Relaxed structures from a DFT study of the Si-terminated fluorite NiSi2(111) / 3.2 O atoms per nm² / Si-terminated fluorite NiSi2(111) junction

They can include metastable forms and reference structures, such as a clean host or a free molecule. Learned potentials proposed many of the starting structures, and made any amorphous part.

The stack (Ni40O2Si80), relaxed in r2SCAN under constraints:
122
Lattice="6.5966 0 0 -3.2983 9.5214 0 0 0 38" pbc="T T F"
Si 2.199 0 6.5
Si 5.497 1.904 6.5
Si 2.199 3.809 6.5
Si -1.099 5.713 6.5
Si 2.199 7.617 6.5
Ni 0 0 7.277
Ni 3.298 1.904 7.277
Ni 0 3.809 7.277
Ni 3.298 5.713 7.277
Ni 0 7.617 7.277
Si 4.398 0 8.055
Si 1.099 1.904 8.055
Si 4.398 3.809 8.055
Si 1.099 5.713 8.055
Si -2.199 7.617 8.055
Si 0 0 9.61
Si 3.298 1.904 9.61
Si 0 3.809 9.61
Si 3.298 5.713 9.61
Si 0 7.617 9.61
Ni 4.398 0 10.387
Ni 1.099 1.904 10.387
Ni 4.398 3.809 10.387
Ni 1.099 5.713 10.387
Ni -2.199 7.617 10.387
Si 2.199 0 11.165
Si 5.497 1.904 11.165
Si 2.199 3.809 11.165
Si -1.099 5.713 11.165
Si 2.199 7.617 11.165
Si 4.411 0.012 12.74
Si 1.099 1.916 12.731
Si 4.388 3.809 12.731
Si 1.099 5.702 12.731
Si -2.185 7.607 12.739
Ni 2.216 0.014 13.46
Ni 5.497 1.931 13.479
Ni 2.187 3.809 13.475
Ni -1.099 5.688 13.478
Ni 2.216 7.604 13.459
Si 0.006 0.012 14.183
Si 0.006 7.607 14.183
Si 3.303 1.931 14.278
Si 0.012 3.809 14.339
Si 3.302 5.687 14.277
Si 2.212 0.033 15.884
Si 5.507 1.965 15.933
Si 2.18 3.813 15.938
Si -1.09 5.66 15.931
Si 2.212 7.591 15.884
Ni 0.008 0.036 16.384
Ni 0.008 7.587 16.384
Ni 3.296 1.938 16.521
Ni 3.296 5.686 16.519
Ni 0.015 3.812 16.626
Si -2.188 7.63 17.135
Si 1.111 9.512 17.135
Si 1.107 1.868 17.477
Si 4.399 3.811 17.497
Si 1.107 5.753 17.478
O -2.188 7.815 18.733
O 1.112 9.328 18.733
Si 1.115 1.868 19.988
Si 4.42 3.81 19.969
Si 1.115 5.753 19.989
Si -2.187 7.63 20.331
Si 1.112 9.513 20.331
Ni 2.207 3.809 20.84
Ni 5.522 1.935 20.947
Ni -1.074 5.683 20.946
Ni 2.214 0.034 21.083
Ni 2.214 7.585 21.082
Si 3.312 1.961 21.535
Si 0.043 3.808 21.528
Si 3.312 5.656 21.533
Si 0.011 0.03 21.582
Si 0.01 7.588 21.582
Si 2.21 3.812 23.127
Si 5.517 1.934 23.189
Si -1.08 5.69 23.188
Si 2.216 0.015 23.283
Si 2.216 7.609 23.283
Ni 0.006 0.017 24.007
Ni 3.322 1.933 23.988
Ni 0.036 3.812 23.991
Ni 3.322 5.691 23.987
Ni 0.006 7.607 24.007
Si 4.407 0.014 24.727
Si 1.124 1.919 24.735
Si 4.431 3.812 24.735
Si 1.124 5.705 24.735
Si -2.189 7.609 24.726
Si 0.024 0.004 26.301
Si 3.322 1.908 26.301
Si 0.024 3.813 26.301
Si 3.322 5.717 26.301
Si 0.024 7.621 26.301
Ni 4.421 0.004 27.079
Ni 1.123 1.908 27.079
Ni 4.421 3.813 27.079
Ni 1.123 5.717 27.079
Ni -2.175 7.621 27.079
Si 2.223 0.004 27.856
Si 5.521 1.908 27.856
Si 2.223 3.813 27.856
Si -1.076 5.717 27.856
Si 2.223 7.621 27.856
Si 4.421 0.004 29.411
Si 1.123 1.908 29.411
Si 4.421 3.813 29.411
Si 1.123 5.717 29.411
Si -2.175 7.621 29.411
Ni 2.223 0.004 30.189
Ni 5.521 1.908 30.189
Ni 2.223 3.813 30.189
Ni -1.076 5.717 30.189
Ni 2.223 7.621 30.189
Si 0.024 0.004 30.966
Si 3.322 1.908 30.966
Si 0.024 3.813 30.966
Si 3.322 5.717 30.966
Si 0.024 7.621 30.966

The stack (Ni40O2Si80), relaxed in r2SCAN under constraints:
122
Lattice="6.5966 0 0 -3.2983 9.5214 0 0 0 38" pbc="T T F"
Si 2.199 0 6.5
Si 5.497 1.904 6.5
Si 2.199 3.809 6.5
Si -1.099 5.713 6.5
Si 2.199 7.617 6.5
Ni 0 0 7.277
Ni 3.298 1.904 7.277
Ni 0 3.809 7.277
Ni 3.298 5.713 7.277
Ni 0 7.617 7.277
Si 4.398 0 8.055
Si 1.099 1.904 8.055
Si 4.398 3.809 8.055
Si 1.099 5.713 8.055
Si -2.199 7.617 8.055
Si 0 0 9.61
Si 3.298 1.904 9.61
Si 0 3.809 9.61
Si 3.298 5.713 9.61
Si 0 7.617 9.61
Ni 4.398 0 10.387
Ni 1.099 1.904 10.387
Ni 4.398 3.809 10.387
Ni 1.099 5.713 10.387
Ni -2.199 7.617 10.387
Si 2.199 0 11.165
Si 5.497 1.904 11.165
Si 2.199 3.809 11.165
Si -1.099 5.713 11.165
Si 2.199 7.617 11.165
Si 4.409 0.005 12.738
Si 1.099 1.913 12.734
Si 4.398 3.801 12.733
Si 1.11 5.709 12.738
Si -2.191 7.618 12.732
Ni 2.207 0.016 13.454
Ni 5.498 1.906 13.478
Ni 2.2 3.808 13.478
Ni -1.092 5.699 13.454
Ni 2.215 7.618 13.48
Si -0.003 7.618 14.183
Si 0.018 0.013 14.264
Si 3.303 1.911 14.285
Si 0.005 3.803 14.285
Si 3.316 5.701 14.263
Si 2.188 0.027 15.893
Si 5.517 1.926 15.925
Si 2.218 3.793 15.926
Si -1.11 5.692 15.893
Si 2.242 7.621 15.903
Ni -0.03 7.62 16.376
Ni 0.032 0.017 16.502
Ni 3.307 1.921 16.53
Ni 0.009 3.798 16.53
Ni 3.33 5.701 16.501
Si 1.106 5.731 17.153
Si 1.106 9.507 17.154
Si 1.111 1.906 17.488
Si 4.41 3.81 17.488
Si -2.19 7.619 17.465
O 1.102 5.991 18.74
O 1.098 9.248 18.74
Si 1.088 1.908 19.992
Si 4.386 3.812 19.992
Si -2.207 7.62 20.015
Si 1.094 5.732 20.327
Si 1.094 9.508 20.327
Ni 5.489 1.92 20.95
Ni 2.191 3.796 20.95
Ni 2.167 0.016 20.979
Ni -1.131 5.7 20.978
Ni 2.229 7.619 21.104
Si 0.011 0.025 21.587
Si 3.28 1.925 21.554
Si -0.019 3.791 21.555
Si 3.31 5.69 21.587
Si -0.042 7.618 21.577
Si 2.182 0.017 23.217
Si 5.493 1.915 23.195
Si 2.194 3.807 23.195
Si -1.117 5.704 23.216
Si 2.202 7.622 23.297
Ni -0.007 0.019 24.026
Ni 3.298 1.91 24.002
Ni 0 3.812 24.002
Ni 3.291 5.702 24.026
Ni -0.015 7.621 24
Si 4.388 0.009 24.742
Si 1.1 1.917 24.747
Si 4.399 3.804 24.746
Si 1.089 5.712 24.742
Si -2.206 7.621 24.748
Si 0.001 0.005 26.315
Si 3.299 1.909 26.315
Si 0 3.813 26.315
Si 3.299 5.718 26.315
Si 0 7.622 26.315
Ni 4.398 0.005 27.093
Ni 1.1 1.909 27.093
Ni 4.398 3.813 27.093
Ni 1.1 5.718 27.093
Ni -2.198 7.622 27.093
Si 2.199 0.005 27.87
Si 5.498 1.909 27.87
Si 2.199 3.813 27.87
Si -1.099 5.718 27.87
Si 2.199 7.622 27.87
Si 4.398 0.005 29.425
Si 1.1 1.909 29.425
Si 4.398 3.813 29.425
Si 1.1 5.718 29.425
Si -2.198 7.622 29.425
Ni 2.199 0.005 30.203
Ni 5.498 1.909 30.203
Ni 2.199 3.813 30.203
Ni -1.099 5.718 30.203
Ni 2.199 7.622 30.203
Si 0.001 0.005 30.98
Si 3.299 1.909 30.98
Si 0 3.813 30.98
Si 3.299 5.718 30.98
Si 0 7.622 30.98

The stack (Ni41O2Si82), relaxed in r2SCAN under constraints:
125
Lattice="6.5966 0 0 -3.2983 9.5214 0 0 0 38" pbc="T T F"
Si 2.199 0 6.5
Si 5.497 1.904 6.5
Si 2.199 3.809 6.5
Si -1.099 5.713 6.5
Si 2.199 7.617 6.5
Ni 0 0 7.277
Ni 3.298 1.904 7.277
Ni 0 3.809 7.277
Ni 3.298 5.713 7.277
Ni 0 7.617 7.277
Si 4.398 0 8.055
Si 1.099 1.904 8.055
Si 4.398 3.809 8.055
Si 1.099 5.713 8.055
Si -2.199 7.617 8.055
Si 0 0 9.61
Si 3.298 1.904 9.61
Si 0 3.809 9.61
Si 3.298 5.713 9.61
Si 0 7.617 9.61
Ni 4.398 0 10.387
Ni 1.099 1.904 10.387
Ni 4.398 3.809 10.387
Ni 1.099 5.713 10.387
Ni -2.199 7.617 10.387
Si 2.199 0 11.165
Si 5.497 1.904 11.165
Si 2.199 3.809 11.165
Si -1.099 5.713 11.165
Si 2.199 7.617 11.165
Si 4.412 0.007 12.721
Si 1.088 1.9 12.721
Si 4.383 3.809 12.71
Si 1.102 5.71 12.717
Si -2.175 7.614 12.729
Ni 2.226 0.01 13.485
Ni 5.475 1.929 13.514
Ni 2.178 3.795 13.508
Ni -1.095 5.688 13.489
Ni 2.221 7.613 13.46
Si 0.012 0.01 14.219
Si 0.022 7.604 14.239
Si 3.287 1.907 14.333
Si -0.011 3.809 14.346
Si 3.303 5.71 14.259
Si 2.177 3.819 15.835
Si 2.232 7.637 15.833
Si 5.472 1.927 15.888
Si -1.073 5.718 15.865
Si -1.063 9.511 15.869
Ni 0.021 0.031 16.447
Ni 3.306 5.734 16.522
Ni 0.035 7.595 16.476
Ni 3.289 1.915 16.702
Ni -0.015 3.816 16.743
Si -2.171 7.651 17.296
Si 1.147 9.458 17.304
Si 1.037 1.795 17.375
Si 4.368 3.922 17.385
Si 1.177 5.826 17.422
Si 2.908 2.557 18.916
Si 0.762 3.806 18.916
Ni 2.842 4.883 18.916
O -2.163 7.77 18.916
O 1.263 9.305 18.916
Si 4.37 3.922 20.446
Si 1.179 5.826 20.41
Si 1.039 1.795 20.458
Si -2.169 7.651 20.537
Si 1.149 9.457 20.529
Ni 3.291 1.915 21.13
Ni -0.013 3.816 21.09
Ni 3.308 5.734 21.31
Ni 0.023 0.03 21.386
Ni 0.037 7.594 21.356
Si 5.475 1.926 21.944
Si 2.18 3.819 21.997
Si -1.07 5.717 21.967
Si 2.235 7.636 22
Si -1.06 9.511 21.963
Si 3.292 1.906 23.499
Si -0.006 3.808 23.486
Si 0.017 0.009 23.613
Si 3.308 5.709 23.574
Si 0.027 7.603 23.593
Ni 2.231 0.009 24.347
Ni 5.48 1.928 24.318
Ni 2.183 3.794 24.324
Ni -1.089 5.687 24.343
Ni 2.227 7.612 24.372
Si 4.417 0.005 25.111
Si 1.093 1.899 25.111
Si 4.388 3.808 25.122
Si 1.108 5.708 25.115
Si -2.169 7.613 25.104
Si 5.505 1.903 26.668
Si 2.207 3.807 26.668
Si -1.092 5.711 26.668
Si 2.207 7.616 26.668
Si -1.092 9.52 26.668
Ni 1.107 1.903 27.445
Ni 4.406 3.807 27.445
Ni 1.107 5.711 27.445
Ni -2.191 7.616 27.445
Ni 1.107 9.52 27.445
Si 3.306 1.903 28.223
Si 0.008 3.807 28.223
Si 3.306 5.711 28.223
Si 0.008 7.616 28.223
Si -3.29 9.52 28.223
Si 1.107 1.903 29.777
Si 4.406 3.807 29.777
Si 1.107 5.711 29.777
Si -2.191 7.616 29.777
Si 1.107 9.52 29.777
Ni 3.306 1.903 30.555
Ni 0.008 3.807 30.555
Ni 3.306 5.711 30.555
Ni 0.008 7.616 30.555
Ni -3.29 9.52 30.555
Si 5.505 1.903 31.332
Si 2.207 3.807 31.332
Si -1.092 5.711 31.332
Si 2.207 7.616 31.332
Si -1.092 9.52 31.332

The stack (Ni40O2Si80), relaxed in r2SCAN under constraints:
122
Lattice="6.5966 0 0 -3.2983 9.5214 0 0 0 38" pbc="T T F"
Si 2.199 0 6.5
Si 5.497 1.904 6.5
Si 2.199 3.809 6.5
Si -1.099 5.713 6.5
Si 2.199 7.617 6.5
Ni 0 0 7.277
Ni 3.298 1.904 7.277
Ni 0 3.809 7.277
Ni 3.298 5.713 7.277
Ni 0 7.617 7.277
Si 4.398 0 8.055
Si 1.099 1.904 8.055
Si 4.398 3.809 8.055
Si 1.099 5.713 8.055
Si -2.199 7.617 8.055
Si 0 0 9.61
Si 3.298 1.904 9.61
Si 0 3.809 9.61
Si 3.298 5.713 9.61
Si 0 7.617 9.61
Ni 4.398 0 10.387
Ni 1.099 1.904 10.387
Ni 4.398 3.809 10.387
Ni 1.099 5.713 10.387
Ni -2.199 7.617 10.387
Si 2.199 0 11.165
Si 5.497 1.904 11.165
Si 2.199 3.809 11.165
Si -1.099 5.713 11.165
Si 2.199 7.617 11.165
Si 4.4 0.011 12.731
Si 1.094 1.906 12.734
Si 4.399 3.8 12.732
Si 1.112 5.704 12.738
Si -2.186 7.629 12.738
Ni 2.201 0.021 13.478
Ni 5.49 1.905 13.472
Ni 2.201 3.791 13.478
Ni -1.084 5.704 13.46
Ni 2.215 7.628 13.46
Si 3.305 5.705 14.191
Si 0.007 7.627 14.19
Si 0.006 0.026 14.277
Si 3.314 1.905 14.33
Si 0.006 3.784 14.277
Si 2.21 0.058 15.936
Si 5.483 1.909 15.938
Si 2.211 3.76 15.936
Si -1.084 5.691 15.887
Si 2.215 7.647 15.885
Ni 3.316 5.688 16.394
Ni 0.017 7.65 16.393
Ni 0 0.026 16.514
Ni 0 3.792 16.514
Ni 3.312 1.908 16.598
Si -2.18 7.615 17.149
Si 1.118 5.721 17.15
Si 1.091 1.907 17.503
Si 4.409 3.835 17.486
Si 1.11 9.5 17.484
O 1.188 5.909 18.75
O -2.119 7.438 18.75
Si 1.091 1.907 19.997
Si 4.409 3.835 20.014
Si 1.11 9.5 20.016
Si 1.118 5.721 20.349
Si -2.18 7.615 20.35
Ni 3.312 1.908 20.901
Ni 0 0.026 20.985
Ni 0 3.792 20.985
Ni 3.316 5.688 21.105
Ni 0.017 7.65 21.106
Si 2.211 0.058 21.564
Si 5.483 1.909 21.561
Si 2.211 3.76 21.563
Si -1.083 5.691 21.613
Si 2.215 7.647 21.614
Si 0.007 0.026 23.223
Si 3.314 1.906 23.17
Si 0.006 3.785 23.222
Si 3.305 5.706 23.309
Si 0.007 7.627 23.31
Ni 2.202 0.021 24.022
Ni 5.491 1.906 24.027
Ni 2.202 3.791 24.022
Ni -1.083 5.704 24.039
Ni 2.216 7.629 24.039
Si 4.4 0.012 24.768
Si 1.095 1.906 24.766
Si 4.4 3.8 24.768
Si 1.113 5.704 24.762
Si -2.185 7.629 24.762
Si 2.199 0.001 26.335
Si 5.498 1.905 26.335
Si 2.199 3.809 26.335
Si -1.099 5.714 26.335
Si 2.199 7.618 26.335
Ni 4.398 0.001 27.113
Ni 1.1 1.905 27.113
Ni 4.398 3.809 27.113
Ni 1.1 5.714 27.113
Ni -2.198 7.618 27.113
Si 0 0.001 27.89
Si 3.299 1.905 27.89
Si 0 3.809 27.89
Si 3.299 5.714 27.89
Si 0 7.618 27.89
Si 4.398 0.001 29.445
Si 1.1 1.905 29.445
Si 4.398 3.809 29.445
Si 1.1 5.714 29.445
Si -2.198 7.618 29.445
Ni 0 0.001 30.222
Ni 3.299 1.905 30.222
Ni 0 3.809 30.222
Ni 3.299 5.714 30.222
Ni 0 7.618 30.222
Si 2.199 0.001 31
Si 5.498 1.905 31
Si 2.199 3.809 31
Si -1.099 5.714 31
Si 2.199 7.618 31

The stack (Ni40O2Si80), relaxed in r2SCAN under constraints:
122
Lattice="6.5966 0 0 -3.2983 9.5214 0 0 0 38" pbc="T T F"
Si 2.199 0 6.5
Si 5.497 1.904 6.5
Si 2.199 3.809 6.5
Si -1.099 5.713 6.5
Si 2.199 7.617 6.5
Ni 0 0 7.277
Ni 3.298 1.904 7.277
Ni 0 3.809 7.277
Ni 3.298 5.713 7.277
Ni 0 7.617 7.277
Si 4.398 0 8.055
Si 1.099 1.904 8.055
Si 4.398 3.809 8.055
Si 1.099 5.713 8.055
Si -2.199 7.617 8.055
Si 0 0 9.61
Si 3.298 1.904 9.61
Si 0 3.809 9.61
Si 3.298 5.713 9.61
Si 0 7.617 9.61
Ni 4.398 0 10.387
Ni 1.099 1.904 10.387
Ni 4.398 3.809 10.387
Ni 1.099 5.713 10.387
Ni -2.199 7.617 10.387
Si 2.199 0 11.165
Si 5.497 1.904 11.165
Si 2.199 3.809 11.165
Si -1.099 5.713 11.165
Si 2.199 7.617 11.165
Si 4.39 0.009 12.725
Si 1.073 1.903 12.704
Si 4.401 3.793 12.728
Si 1.123 5.703 12.714
Si -2.182 7.615 12.72
Ni 2.177 0.027 13.482
Ni 5.491 1.897 13.549
Ni 2.184 3.769 13.491
Ni -1.052 5.689 13.478
Ni 2.215 7.63 13.484
Si 3.32 5.687 14.191
Si -0.007 7.642 14.215
Si 0.01 0.005 14.336
Si 3.302 1.887 14.355
Si 0.014 3.776 14.367
Si 2.173 0.045 15.829
Si 2.225 3.734 15.832
Si -1.097 5.671 15.812
Si 2.206 7.675 15.809
Si 5.524 1.876 15.904
Ni 3.277 5.779 16.402
Ni -0.041 7.713 16.471
Ni 3.339 1.855 16.747
Ni -3.276 9.514 16.703
Ni 0.021 3.747 16.786
Si 1.074 5.749 16.997
Si -2.17 7.557 17.422
Si 1.159 9.432 17.501
Si 1.176 1.806 17.595
Si 4.606 3.437 17.825
O 3.602 4.784 18.07
O 1.038 6.251 18.597
Si 0.034 7.598 18.843
Si -3.132 9.229 19.073
Si 3.481 1.603 19.167
Si 0.213 3.479 19.245
Si 3.566 5.286 19.67
Ni -1.978 7.288 19.881
Ni 1.301 9.18 19.92
Ni 1.32 1.521 19.964
Ni 4.681 3.322 20.196
Ni 1.363 5.256 20.265
Si 5.765 1.468 20.838
Si 2.415 7.301 20.835
Si -0.884 9.159 20.763
Si 2.434 3.36 20.858
Si -0.86 5.364 20.855
Si 1.332 1.509 22.331
Si -1.971 7.259 22.3
Si 1.338 9.148 22.312
Si 4.647 3.393 22.452
Si 1.32 5.348 22.476
Ni -0.851 9.138 23.118
Ni 5.761 1.487 23.185
Ni 2.425 3.405 23.183
Ni -0.905 5.346 23.189
Ni 2.456 7.266 23.176
Si 3.549 1.504 23.942
Si 0.225 3.42 23.946
Si 0.239 7.242 23.939
Si 3.517 5.332 23.953
Si -3.03 9.132 23.963
Si 5.74 1.514 25.502
Si 2.441 3.418 25.502
Si -0.857 5.322 25.502
Si 2.441 7.226 25.502
Si -0.857 9.131 25.502
Ni 3.541 1.514 26.28
Ni 0.243 3.418 26.28
Ni 3.541 5.322 26.28
Ni 0.243 7.226 26.28
Ni -3.056 9.131 26.28
Si 1.342 1.514 27.057
Si 4.64 3.418 27.057
Si 1.342 5.322 27.057
Si -1.956 7.226 27.057
Si 1.342 9.131 27.057
Si 3.541 1.514 28.612
Si 0.243 3.418 28.612
Si 3.541 5.322 28.612
Si 0.243 7.226 28.612
Si -3.056 9.131 28.612
Ni 1.342 1.514 29.389
Ni 4.64 3.418 29.389
Ni 1.342 5.322 29.389
Ni -1.956 7.226 29.389
Ni 1.342 9.131 29.389
Si 5.74 1.514 30.167
Si 2.441 3.418 30.167
Si -0.857 5.322 30.167
Si 2.441 7.226 30.167
Si -0.857 9.131 30.167

The stack (Ni39O2Si78), relaxed in r2SCAN under constraints:
119
Lattice="6.5966 0 0 -3.2983 9.5214 0 0 0 38" pbc="T T F"
Si 2.199 0 6.5
Si 5.497 1.904 6.5
Si 2.199 3.809 6.5
Si -1.099 5.713 6.5
Si 2.199 7.617 6.5
Ni 0 0 7.277
Ni 3.298 1.904 7.277
Ni 0 3.809 7.277
Ni 3.298 5.713 7.277
Ni 0 7.617 7.277
Si 4.398 0 8.055
Si 1.099 1.904 8.055
Si 4.398 3.809 8.055
Si 1.099 5.713 8.055
Si -2.199 7.617 8.055
Si 0 0 9.61
Si 3.298 1.904 9.61
Si 0 3.809 9.61
Si 3.298 5.713 9.61
Si 0 7.617 9.61
Ni 4.398 0 10.387
Ni 1.099 1.904 10.387
Ni 4.398 3.809 10.387
Ni 1.099 5.713 10.387
Ni -2.199 7.617 10.387
Si 2.199 0 11.165
Si 5.497 1.904 11.165
Si 2.199 3.809 11.165
Si -1.099 5.713 11.165
Si 2.199 7.617 11.165
Si 4.389 0.001 12.721
Si 1.098 1.904 12.722
Si 4.402 3.809 12.723
Si 1.102 5.718 12.727
Si -2.206 7.615 12.719
Ni 5.497 1.898 13.489
Ni 2.208 3.812 13.477
Ni -1.101 5.716 13.477
Ni 2.194 7.63 13.487
Ni -1.116 9.514 13.483
Si 3.287 1.903 14.255
Si 0.008 3.81 14.265
Si 3.287 5.728 14.299
Si 0 7.618 14.297
Si 3.294 9.516 14.311
Si 5.483 1.901 15.847
Si -1.086 5.724 15.819
Si -1.119 9.51 15.84
Si 2.195 3.854 15.859
Si 2.184 7.608 15.871
Ni 3.273 1.844 16.513
Ni -0.015 3.793 16.52
Ni 0.001 0.025 16.612
Ni 3.358 5.746 16.583
Ni -0.043 7.617 16.553
Si 4.375 3.783 17.301
Si 1.121 1.991 17.397
Si -2.151 7.653 17.424
Si 1.095 9.465 17.449
Si 0.324 5.569 17.946
Si 2.545 6.286 18.656
Si 3.497 2.163 18.833
Si 0.173 0.227 18.93
Ni 0.502 7.686 19.019
O -0.612 5.012 19.263
Ni 4.612 0.421 19.74
Ni 1.351 2.056 19.719
Ni -2.123 7.847 19.712
O 2.859 5.185 19.832
Si 2.419 0.089 20.403
Si -0.58 6.217 20.417
Si 2.278 7.987 20.433
Si 5.744 2.242 20.455
Si 2.579 3.753 20.546
Si 4.5 0.139 22.02
Si 1.205 1.942 22.011
Si 4.553 3.813 21.963
Si -2.139 7.682 21.981
Si 1.164 5.783 22.064
Ni -1.062 5.753 22.743
Ni 2.306 0.037 22.802
Ni 2.281 3.877 22.813
Ni 2.265 7.697 22.768
Ni 5.618 1.957 22.856
Si 0.101 0.047 23.563
Si 3.404 1.969 23.57
Si 0.094 3.884 23.581
Si 3.387 5.788 23.556
Si 0.081 7.656 23.556
Si 2.293 0.054 25.121
Si 5.591 1.958 25.121
Si 2.293 3.862 25.121
Si -1.005 5.767 25.121
Si 2.293 7.671 25.121
Ni 0.094 0.054 25.899
Ni 3.392 1.958 25.899
Ni 0.094 3.862 25.899
Ni 3.392 5.767 25.899
Ni 0.094 7.671 25.899
Si 4.492 0.054 26.676
Si 1.193 1.958 26.676
Si 4.492 3.862 26.676
Si 1.193 5.767 26.676
Si -2.105 7.671 26.676
Si 0.094 0.054 28.231
Si 3.392 1.958 28.231
Si 0.094 3.862 28.231
Si 3.392 5.767 28.231
Si 0.094 7.671 28.231
Ni 4.492 0.054 29.008
Ni 1.193 1.958 29.008
Ni 4.492 3.862 29.008
Ni 1.193 5.767 29.008
Ni -2.105 7.671 29.008
Si 2.293 0.054 29.786
Si 5.591 1.958 29.786
Si 2.293 3.862 29.786
Si -1.005 5.767 29.786
Si 2.293 7.671 29.786

The stack (Ni40O2Si80), relaxed in r2SCAN under constraints:
122
Lattice="6.5966 0 0 -3.2983 9.5214 0 0 0 38" pbc="T T F"
Si 2.199 0 6.5
Si 5.497 1.904 6.5
Si 2.199 3.809 6.5
Si -1.099 5.713 6.5
Si 2.199 7.617 6.5
Ni 0 0 7.277
Ni 3.298 1.904 7.277
Ni 0 3.809 7.277
Ni 3.298 5.713 7.277
Ni 0 7.617 7.277
Si 4.398 0 8.055
Si 1.099 1.904 8.055
Si 4.398 3.809 8.055
Si 1.099 5.713 8.055
Si -2.199 7.617 8.055
Si 0 0 9.61
Si 3.298 1.904 9.61
Si 0 3.809 9.61
Si 3.298 5.713 9.61
Si 0 7.617 9.61
Ni 4.398 0 10.387
Ni 1.099 1.904 10.387
Ni 4.398 3.809 10.387
Ni 1.099 5.713 10.387
Ni -2.199 7.617 10.387
Si 2.199 0 11.165
Si 5.497 1.904 11.165
Si 2.199 3.809 11.165
Si -1.099 5.713 11.165
Si 2.199 7.617 11.165
Si 4.404 0.021 12.74
Si 1.095 1.911 12.733
Si 4.4 3.803 12.73
Si 1.106 5.712 12.729
Si -2.187 7.624 12.725
Ni 2.2 0.016 13.476
Ni 5.503 1.926 13.523
Ni 2.198 3.805 13.474
Ni -1.088 5.707 13.451
Ni 2.212 7.63 13.451
Si 3.316 5.711 14.239
Si 0 7.621 14.236
Si 0.012 0.014 14.288
Si 3.294 1.91 14.306
Si 0.008 3.824 14.349
Si -1.114 5.697 15.846
Si 2.226 7.656 15.797
Si 2.183 3.775 15.868
Si -1.109 9.493 15.911
Si 5.471 1.857 15.974
Ni 3.284 5.702 16.472
Ni 0.002 7.596 16.47
Ni 3.296 9.477 16.545
Ni 3.268 1.867 16.557
Ni -0.061 3.721 16.603
Si 1.093 1.798 17.421
Si 4.285 3.787 17.407
Si -2.178 7.571 17.407
Si 1.087 9.476 17.411
Si 1.316 6.09 17.478
O 0.54 4.752 18.174
O 1.599 6.569 19.082
Si 4.344 0.001 19.835
Si 1.052 1.844 19.844
Si 4.317 3.749 19.849
Si 0.823 5.23 19.778
Si -2.146 7.534 19.849
Ni 5.439 1.843 20.71
Ni 2.2 7.599 20.652
Ni -1.129 9.453 20.699
Ni 2.137 3.724 20.785
Ni -1.145 5.618 20.783
Si 3.248 1.827 21.345
Si 3.264 9.463 21.282
Si 3.253 5.623 21.41
Si -0.044 7.545 21.387
Si -0.088 3.664 21.458
Si 2.131 7.496 22.907
Si -1.155 9.41 22.95
Si 5.426 1.784 22.967
Si 2.139 3.7 23.019
Si -1.177 5.609 23.016
Ni 3.233 9.394 23.732
Ni 3.237 1.783 23.78
Ni -0.073 3.69 23.804
Ni 3.227 5.613 23.804
Ni -0.059 7.515 23.782
Si 1.034 1.778 24.516
Si 4.326 3.696 24.531
Si 1.033 5.608 24.527
Si -2.262 7.517 24.525
Si 1.043 9.409 24.523
Si 3.238 1.798 26.091
Si -0.06 3.703 26.091
Si 3.238 5.607 26.091
Si -0.06 7.511 26.091
Si 3.238 9.416 26.091
Ni 1.039 1.798 26.869
Ni 4.338 3.703 26.869
Ni 1.039 5.607 26.869
Ni -2.259 7.511 26.869
Ni 1.039 9.416 26.869
Si 5.437 1.798 27.646
Si 2.139 3.703 27.646
Si -1.16 5.607 27.646
Si 2.139 7.511 27.646
Si -1.16 9.416 27.646
Si 1.039 1.798 29.201
Si 4.338 3.703 29.201
Si 1.039 5.607 29.201
Si -2.259 7.511 29.201
Si 1.039 9.416 29.201
Ni 5.437 1.798 29.978
Ni 2.139 3.703 29.978
Ni -1.16 5.607 29.978
Ni 2.139 7.511 29.978
Ni -1.16 9.416 29.978
Si 3.238 1.798 30.756
Si -0.06 3.703 30.756
Si 3.238 5.607 30.756
Si -0.06 7.511 30.756
Si 3.238 9.416 30.756
